Relaxed structures: I4/mcm Ta5Si3(110) on I4/mmm TiGa3(101)

1 cell of Ta5Si3(110) on 2 of TiGa3(101), with [001] along [11-1]; the film is strained by +1.4% and −1.8% in the plane and +0.3% along its normal. The learned potential PET-MAD placed the film on the substrate, for up to three pairs of terminations. DFT then relaxed up to 6 Å on each side of the interface, with the rest of the substrate held and the rest of the film rigid, and the same atoms of each slab alone.

The interface (24 Ga, 12 Si, 20 Ta and 8 Ti atoms), relaxed in r2SCAN+rVV10:
64
Lattice="-1.8754 4.7411 0 -5.6261 -4.7411 0 0 0 40.32" pbc="T T F"
Ga -3.75 -1.062 6.955
Ga -1.874 3.679 6.955
Ga -5.628 -2.666 7.597
Ga -3.753 2.075 7.597
Ti -5.628 0.255 8.488
Ti -1.877 0.255 8.488
Ga -3.751 -1.753 9.464
Ga -1.876 2.988 9.464
Ga -5.624 -3.746 10.242
Ga -3.749 0.995 10.242
Ga -5.627 -0.97 11.111
Ga -1.876 -0.97 11.111
Ti -3.751 -2.967 11.966
Ti -1.875 1.774 11.966
Ga -3.751 -0.226 12.827
Ga -1.875 4.515 12.827
Ga -5.626 -2.226 13.688
Ga -3.751 2.516 13.688
Ga -5.628 0.526 14.536
Ga -1.869 0.549 14.542
Ti -3.751 -1.453 15.449
Ti -1.865 3.265 15.365
Ga -5.583 -3.461 16.304
Ga -3.768 1.28 16.276
Ga -5.713 -0.757 17.149
Ga -1.807 -0.664 17.1
Ga -3.678 -2.609 18.034
Ga -1.847 1.875 17.992
Ti -3.936 0.011 18.831
Ti -5.361 -4.39 19.159
Ga -3.34 3.211 19.485
Ga -5.921 -1.817 19.775
Ta -3.409 -2.345 20.816
Ta -2.343 0.843 20.818
Si -5.583 -3.326 21.691
Ta -5.241 -0.27 21.86
Ta -2.32 3.535 21.948
Si -2.85 -0.744 22.859
Si -3.786 1.625 22.862
Ta -4.305 -2.647 23.888
Ta -1.384 1.182 23.886
Si -6.564 -0.739 24.081
Ta -4.238 0.117 24.944
Ta -3.3 3.17 24.943
Ta -5.193 -4.296 26.4
Si -3.487 -2.306 26.4
Ta -6.101 -1.91 26.401
Si -2.179 0.837 26.401
Ta -4.247 0.111 27.844
Ta -3.298 3.16 27.845
Si -6.586 -0.732 28.727
Ta -4.289 -2.629 28.891
Ta -1.377 1.163 28.889
Si -2.833 -0.733 29.947
Si -3.771 1.637 29.957
Ta -5.245 -0.277 30.873
Ta -2.297 3.549 30.876
Si -5.645 -3.107 31.064
Ta -3.322 -2.269 32.077
Ta -2.344 0.8 32.08
Ta -5.165 -4.278 33.295
Ta -6.133 -1.92 33.279
Si -4.451 0.059 33.424
Si -3.094 3.224 33.421

The slab of I4/mmm TiGa3(101) alone (24 Ga and 8 Ti atoms), relaxed in r2SCAN+rVV10:
32
Lattice="-1.8754 4.7411 0 -5.6261 -4.7411 0 0 0 25.92" pbc="T T F"
Ga -3.75 -1.062 6.612
Ga -1.874 3.679 6.612
Ga -5.628 -2.666 7.254
Ga -3.753 2.075 7.254
Ti -5.628 0.255 8.145
Ti -1.877 0.255 8.145
Ga -3.751 -1.753 9.121
Ga -1.876 2.988 9.121
Ga -5.624 -3.746 9.899
Ga -3.749 0.995 9.899
Ga -5.627 -0.97 10.768
Ga -1.876 -0.97 10.768
Ti -3.751 -2.967 11.623
Ti -1.875 1.774 11.623
Ga -3.751 -0.226 12.484
Ga -1.875 4.515 12.484
Ga -5.626 -2.226 13.345
Ga -3.751 2.516 13.345
Ga -5.624 0.538 14.23
Ga -1.873 0.538 14.23
Ti -3.749 -1.496 15.069
Ti -1.873 3.245 15.069
Ga -5.638 -3.499 15.971
Ga -3.762 1.242 15.971
Ga -5.627 -0.828 16.81
Ga -1.876 -0.829 16.81
Ga -3.771 -2.804 17.892
Ga -1.895 1.937 17.892
Ti -3.752 -0.011 18.496
Ti -1.877 4.729 18.496
Ga -5.654 -1.767 19.359
Ga -3.779 2.973 19.359

The strained slab of I4/mcm Ta5Si3(110) alone (12 Si and 20 Ta atoms), relaxed in r2SCAN+rVV10:
32
Lattice="-1.8754 4.7411 0 -5.6261 -4.7411 0 0 0 25.6" pbc="T T F"
Ta -3.096 -2.114 6.536
Ta -2.54 0.831 6.536
Si -5.631 -3.011 7.105
Ta -5.159 -0.192 7.521
Ta -2.352 3.65 7.521
Si -2.818 -0.642 8.585
Si -3.755 1.729 8.575
Ta -4.282 -2.575 9.462
Ta -1.353 1.292 9.463
Si -6.568 -0.642 9.691
Ta -4.233 0.191 10.598
Ta -3.277 3.267 10.598
Ta -5.177 -4.205 12.024
Si -3.471 -2.215 12.024
Ta -6.085 -1.818 12.025
Si -2.163 0.929 12.025
Ta -4.231 0.203 13.468
Ta -3.282 3.251 13.469
Si -6.57 -0.64 14.351
Ta -4.273 -2.538 14.515
Ta -1.361 1.255 14.513
Si -2.817 -0.641 15.571
Si -3.755 1.729 15.582
Ta -5.229 -0.186 16.498
Ta -2.281 3.641 16.5
Si -5.629 -3.015 16.689
Ta -3.306 -2.177 17.701
Ta -2.328 0.891 17.704
Ta -5.149 -4.187 18.919
Ta -6.117 -1.828 18.903
Si -4.435 0.15 19.048
Si -3.078 3.315 19.045

The interface (24 Ga, 12 Si, 20 Ta and 8 Ti atoms), relaxed in r2SCAN+rVV10:
64
Lattice="-1.8754 4.7411 0 -5.6261 -4.7411 0 0 0 40.32" pbc="T T F"
Ga -3.75 -1.062 6.677
Ga -1.874 3.679 6.677
Ga -5.628 -2.666 7.319
Ga -3.753 2.075 7.319
Ti -5.628 0.255 8.21
Ti -1.877 0.255 8.21
Ga -3.751 -1.753 9.185
Ga -1.876 2.988 9.185
Ga -5.624 -3.746 9.964
Ga -3.749 0.995 9.964
Ga -5.627 -0.97 10.832
Ga -1.876 -0.97 10.832
Ti -3.751 -2.967 11.687
Ti -1.875 1.774 11.687
Ga -3.751 -0.226 12.549
Ga -1.875 4.515 12.549
Ga -5.626 -2.226 13.41
Ga -3.751 2.516 13.41
Ga -5.644 0.542 14.206
Ga -1.855 0.497 14.266
Ti -3.74 -1.478 15.152
Ti -1.879 3.254 15.16
Ga -3.725 1.25 15.913
Ga -5.652 -3.42 16.017
Ga -5.613 -0.419 16.733
Ga -1.892 -0.811 16.912
Ga -1.997 1.856 17.749
Ga -3.613 -2.754 17.782
Ti -0.087 0.028 18.621
Ga -5.689 -1.798 18.758
Ti -3.646 -0.049 18.88
Ga -3.654 2.638 19.485
Ta -4.127 -2.26 20.727
Ta -1.356 1.75 20.666
Si -6.302 -0.243 20.826
Ta -1.308 -0.872 21.732
Ta -3.988 0.677 21.684
Si -3.325 -1.722 23.149
Ta -5.038 -3.723 23.167
Ta -5.929 -1.328 23.164
Si -2.017 1.475 23.172
Ta -1.248 -0.992 24.588
Ta -4.081 0.688 24.571
Si -6.414 -0.144 25.484
Ta -4.11 -2.07 25.659
Ta -1.213 1.765 25.672
Si -2.663 -0.151 26.669
Si -3.601 2.22 26.68
Ta -5.068 0.317 27.698
Ta -2.134 4.119 27.699
Si -5.475 -2.525 27.873
Ta -3.138 -1.681 28.744
Ta -2.189 1.375 28.745
Ta -4.995 -3.7 30.196
Ta -5.957 -1.35 30.197
Si -4.255 0.651 30.186
Si -2.946 3.78 30.187
Ta -3.152 -1.689 31.601
Ta -2.174 1.376 31.601
Si -5.475 -2.525 32.621
Ta -5.053 0.32 32.639
Ta -2.148 4.111 32.641
Si -2.663 -0.154 33.703
Si -3.6 2.216 33.689

The strained slab of I4/mcm Ta5Si3(110) alone (12 Si and 20 Ta atoms), relaxed in r2SCAN+rVV10:
32
Lattice="-1.8754 4.7411 0 -5.6261 -4.7411 0 0 0 26.88" pbc="T T F"
Ta -4.127 -2.01 7.008
Si -6.397 -0.138 6.958
Ta -1.166 1.733 7.008
Ta -1.241 -1.026 7.94
Ta -4.051 0.748 7.94
Ta -4.998 -3.7 9.377
Si -3.311 -1.688 9.387
Ta -5.922 -1.317 9.377
Si -1.983 1.413 9.387
Ta -1.219 -0.989 10.806
Ta -4.076 0.715 10.806
Si -6.398 -0.137 11.702
Ta -4.099 -2.046 11.878
Ta -1.194 1.772 11.878
Si -2.647 -0.137 12.888
Si -3.585 2.235 12.9
Ta -5.052 0.331 13.917
Ta -2.118 4.133 13.919
Si -5.459 -2.51 14.093
Ta -3.121 -1.666 14.964
Ta -2.172 1.389 14.964
Ta -4.978 -3.685 16.415
Ta -5.941 -1.335 16.417
Si -4.238 0.665 16.406
Si -2.93 3.794 16.407
Ta -3.135 -1.674 17.821
Ta -2.157 1.391 17.821
Si -5.458 -2.511 18.841
Ta -5.037 0.334 18.859
Ta -2.132 4.125 18.86
Si -2.647 -0.139 19.923
Si -3.583 2.231 19.908

The interface (24 Ga, 12 Si, 20 Ta and 8 Ti atoms), relaxed in r2SCAN+rVV10:
64
Lattice="-1.8754 4.7411 0 -5.6261 -4.7411 0 0 0 40.32" pbc="T T F"
Ga -5.627 -4.082 6.867
Ga -3.752 0.66 6.867
Ti -5.626 -1.201 7.701
Ti -1.876 -1.201 7.701
Ga -3.751 -3.135 8.404
Ga -1.876 1.606 8.404
Ga -3.747 -0.423 9.397
Ga -1.871 4.318 9.397
Ga -5.623 -2.461 10.212
Ga -3.748 2.28 10.212
Ti -5.626 0.286 11.117
Ti -1.875 0.286 11.117
Ga -3.751 -1.71 11.954
Ga -1.875 3.032 11.954
Ga -5.626 -3.709 12.815
Ga -3.751 1.032 12.815
Ga -5.626 -0.968 13.676
Ga -1.875 -0.968 13.676
Ti -3.759 -2.961 14.536
Ti -1.853 1.79 14.558
Ga -3.784 -0.206 15.414
Ga -1.849 4.491 15.397
Ga -3.79 2.559 16.233
Ga -5.555 -2.212 16.357
Ga -1.839 0.554 16.961
Ga -5.701 0.544 17.118
Ti -1.909 3.198 17.95
Ti -3.649 -1.353 18.148
Ga -3.888 1.344 18.784
Ga -1.577 0.335 19.389
Ga -6.314 0.151 19.632
Ga -5.569 -2.302 19.776
Ta -2.761 2.774 20.797
Ta -3.7 -0.306 20.934
Ta -3.734 -3.032 21.873
Si -6.093 -1.055 21.901
Ta -0.823 0.808 22.021
Si -2.265 -1.14 22.944
Si -3.219 1.245 22.941
Ta -4.655 -0.681 24.005
Ta -1.768 3.13 24.018
Si -5.052 -3.51 24.161
Ta -1.794 0.389 25.046
Ta -4.601 2.077 25.024
Ta -5.566 -2.333 26.496
Si -3.859 -0.344 26.496
Ta -6.473 0.053 26.497
Si -2.551 2.8 26.497
Ta -1.795 0.381 27.941
Ta -4.619 2.074 27.94
Si -5.083 -3.51 28.823
Ta -4.661 -0.667 28.987
Ta -1.75 3.126 28.985
Si -3.206 1.23 30.043
Si -2.268 -1.141 30.053
Ta -3.742 -3.056 30.969
Ta -0.794 0.771 30.972
Si -6.018 -1.144 31.16
Ta -3.695 -0.306 32.173
Ta -2.716 2.762 32.176
Ta -5.537 -2.316 33.391
Ta -6.505 0.043 33.375
Si -1.591 0.446 33.517
Si -4.823 2.021 33.52

The slab of I4/mmm TiGa3(101) alone (24 Ga and 8 Ti atoms), relaxed in r2SCAN+rVV10:
32
Lattice="-1.8754 4.7411 0 -5.6261 -4.7411 0 0 0 25.92" pbc="T T F"
Ga -5.627 -4.082 6.624
Ga -3.752 0.66 6.624
Ti -5.626 -1.201 7.458
Ti -1.876 -1.201 7.458
Ga -3.751 -3.135 8.161
Ga -1.876 1.606 8.161
Ga -3.747 -0.423 9.153
Ga -1.871 4.318 9.153
Ga -5.623 -2.461 9.968
Ga -3.748 2.28 9.968
Ti -5.626 0.286 10.874
Ti -1.875 0.286 10.874
Ga -3.751 -1.71 11.71
Ga -1.875 3.032 11.71
Ga -5.626 -3.709 12.571
Ga -3.751 1.032 12.571
Ga -5.626 -0.968 13.433
Ga -1.875 -0.968 13.433
Ti -3.75 -2.951 14.304
Ti -1.875 1.79 14.304
Ga -3.75 -0.216 15.172
Ga -1.875 4.525 15.172
Ga -5.625 -2.176 16.039
Ga -3.749 2.564 16.038
Ga -5.625 0.557 16.821
Ga -1.874 0.558 16.82
Ti -3.751 -1.441 17.786
Ti -1.878 3.3 17.787
Ga -5.633 -3.241 18.697
Ga -3.76 1.499 18.698
Ga -5.635 -0.078 19.335
Ga -1.884 -0.074 19.333
